Relaxed structures: P-3m1 NiTe2(0001) on Fm-3m Th(111)

7 cells of NiTe2(0001) on 9 of Th(111), with [1-540] along [10-1]; the film is strained by +4.6% and +4.6% in the plane and −6.3% along its normal. The learned potential PET-MAD placed the film on the substrate, for up to three pairs of terminations. DFT then relaxed up to 6 Å on each side of the interface, with the rest of the substrate held and the rest of the film rigid, and the same atoms of each slab alone.

The interface (21 Ni, 42 Te and 36 Th atoms), relaxed in r2SCAN+rVV10:
99
Lattice="10.653 0 0 -5.3265 9.2257 0 0 0 38.4" pbc="T T F"
Th 0 0.036 7.465
Th 3.551 0.036 7.465
Th 7.102 0.036 7.465
Th -1.775 3.111 7.465
Th 1.776 3.111 7.465
Th 5.327 3.111 7.465
Th -3.551 6.187 7.465
Th 0 6.187 7.465
Th 3.551 6.187 7.465
Th 1.775 1.033 10.216
Th 5.326 1.033 10.216
Th 8.877 1.033 10.216
Th 0 4.108 10.216
Th 3.551 4.108 10.216
Th 7.102 4.108 10.216
Th -1.776 7.183 10.216
Th 1.775 7.183 10.216
Th 5.326 7.183 10.216
Th 7.13 2.062 13.003
Th 1.761 5.142 12.961
Th -0.023 1.979 13.056
Th 3.557 2.124 13.11
Th -1.757 5.137 13.068
Th 5.391 5.149 13.072
Th 3.532 8.16 13.091
Th -0.045 8.293 13.053
Th -3.537 8.233 13.244
Th 1.48 3.028 15.843
Th 0.077 6.403 15.813
Th 3.646 5.9 15.86
Th 5.332 3.049 15.982
Th -1.795 3.142 15.979
Th 1.786 9.189 15.963
Th 3.519 0.188 16.224
Th -3.406 6.148 16.188
Th 5.16 9.105 16.233
Te 3.027 2.92 18.427
Te -0.767 5.258 18.478
Te 3.151 7.332 18.476
Te 6.314 4.315 18.727
Te -3.55 8.238 18.686
Te 5.59 0.264 18.75
Te 9.438 1.682 18.754
Ni 3.369 0.75 19.977
Ni -2.817 6 19.991
Ni 4.825 8.726 19.981
Ni 7.113 2.067 20.056
Ni 0.126 3.416 20.081
Ni 4.136 4.593 20.091
Ni 1.103 7.449 20.069
Te 1.786 5.148 21.066
Te 1.134 1.336 21.2
Te 5.448 6.499 21.217
Te -1.193 7.642 21.226
Te 4.852 2.415 21.35
Te -2.129 3.866 21.352
Te 2.63 9.168 21.354
Te 5.639 0.28 23.785
Te 9.444 1.598 23.785
Te 2.595 2.916 23.785
Te 6.4 4.234 23.785
Te -0.449 5.552 23.785
Te 3.356 6.87 23.785
Te -3.492 8.188 23.785
Ni 3.354 0.721 25.011
Ni 7.159 2.039 25.011
Ni 0.31 3.357 25.011
Ni 4.115 4.675 25.011
Ni -2.733 5.993 25.011
Ni 1.072 7.311 25.011
Ni 4.876 8.629 25.011
Te 1.073 1.16 26.233
Te 4.877 2.478 26.233
Te -1.971 3.796 26.233
Te 1.833 5.114 26.233
Te 5.638 6.432 26.233
Te -1.21 7.75 26.233
Te 2.594 9.068 26.233
Te 5.648 0.282 28.818
Te 9.452 1.6 28.818
Te 2.604 2.918 28.818
Te 6.409 4.236 28.818
Te -0.44 5.553 28.818
Te 3.365 6.872 28.818
Te -3.484 8.189 28.818
Ni 3.362 0.717 30.018
Ni 7.166 2.035 30.018
Ni 0.318 3.353 30.018
Ni 4.123 4.671 30.018
Ni -2.725 5.989 30.018
Ni 1.079 7.307 30.018
Ni 4.884 8.625 30.018
Te 1.077 1.158 31.252
Te 4.882 2.476 31.252
Te -1.966 3.794 31.252
Te 1.838 5.112 31.252
Te 5.643 6.43 31.252
Te -1.205 7.748 31.252
Te 2.599 9.066 31.252

The strained slab of P-3m1 NiTe2(0001) alone (21 Ni and 42 Te atoms), relaxed in r2SCAN+rVV10:
63
Lattice="10.653 0 0 -5.3265 9.2257 0 0 0 25.6" pbc="T T F"
Te 5.62 0.27 6.551
Te 9.425 1.588 6.551
Te 2.577 2.906 6.551
Te 6.381 4.224 6.551
Te -0.467 5.542 6.551
Te 3.337 6.86 6.551
Te -3.511 8.178 6.551
Ni 3.338 0.703 7.793
Ni 7.143 2.021 7.794
Ni 0.295 3.338 7.794
Ni 4.099 4.657 7.794
Ni -2.749 5.974 7.794
Ni 1.055 7.292 7.794
Ni 4.86 8.61 7.794
Te 1.045 1.132 9.034
Te 4.849 2.45 9.033
Te -1.999 3.769 9.033
Te 1.806 5.086 9.033
Te 5.611 6.404 9.034
Te -1.238 7.722 9.034
Te 2.567 9.04 9.033
Te 5.639 0.279 11.571
Te 9.444 1.597 11.571
Te 2.595 2.915 11.571
Te 6.4 4.233 11.571
Te -0.448 5.551 11.571
Te 3.356 6.869 11.571
Te -3.492 8.187 11.571
Ni 3.354 0.72 12.797
Ni 7.159 2.038 12.797
Ni 0.311 3.356 12.797
Ni 4.115 4.674 12.797
Ni -2.733 5.992 12.797
Ni 1.072 7.31 12.797
Ni 4.876 8.628 12.797
Te 1.073 1.159 14.019
Te 4.877 2.477 14.019
Te -1.971 3.795 14.019
Te 1.834 5.113 14.019
Te 5.638 6.431 14.019
Te -1.21 7.749 14.019
Te 2.595 9.067 14.019
Te 5.648 0.281 16.604
Te 9.452 1.599 16.604
Te 2.604 2.917 16.604
Te 6.409 4.235 16.604
Te -0.44 5.553 16.604
Te 3.365 6.871 16.604
Te -3.483 8.189 16.604
Ni 3.362 0.716 17.804
Ni 7.167 2.034 17.804
Ni 0.318 3.352 17.804
Ni 4.123 4.67 17.804
Ni -2.725 5.988 17.804
Ni 1.079 7.306 17.804
Ni 4.884 8.624 17.804
Te 1.078 1.157 19.038
Te 4.882 2.475 19.038
Te -1.966 3.793 19.038
Te 1.839 5.111 19.038
Te 5.643 6.429 19.038
Te -1.205 7.747 19.038
Te 2.599 9.065 19.038
